Relaxed structures: Fm-3m LaS(100) on Fm-3m ErAs(100)

1 cell of LaS(100) on 1 of ErAs(100), with [01-1] along [011]; the film is strained by −2.2% and −2.2% in the plane and +0.9% along its normal. The learned potential PET-MAD placed the film on the substrate, for up to three pairs of terminations. DFT then relaxed up to 6 Å on each side of the interface, with the rest of the substrate held and the rest of the film rigid, and the same atoms of each slab alone.

The interface (5 As, 5 Er, 4 La and 4 S atoms), relaxed in r2SCAN+rVV10:
18
Lattice="4.0578 0 0 0 4.0578 0 0 0 38.4" pbc="T T F"
As 2.027 2.033 7.387
Er 4.054 0.005 7.534
Er 2.027 2.031 10.337
As 4.054 0.002 10.369
Er 0 0 13.259
As 2.029 2.029 13.259
Er 2.029 2.029 16.108
As 0 4.057 16.142
As 2.03 2.028 18.994
Er 0.001 4.057 18.978
S 0.001 4.056 21.871
La 2.03 2.027 21.963
S 2.031 2.025 24.887
La 0.002 4.054 24.935
La 2.032 2.025 27.818
S 0.002 4.054 27.812
La 0.002 4.056 30.642
S 2.032 2.027 30.898

The strained slab of Fm-3m LaS(100) alone (4 La and 4 S atoms), relaxed in r2SCAN+rVV10:
8
Lattice="4.0578 0 0 0 4.0578 0 0 0 22.4" pbc="T T F"
S 0.007 4.052 6.67
La 2.036 2.023 6.953
La 0.007 4.05 9.749
S 2.037 2.021 9.759
La 2.038 2.018 12.667
S 0.007 4.048 12.661
La 0.007 4.05 15.491
S 2.037 2.021 15.748
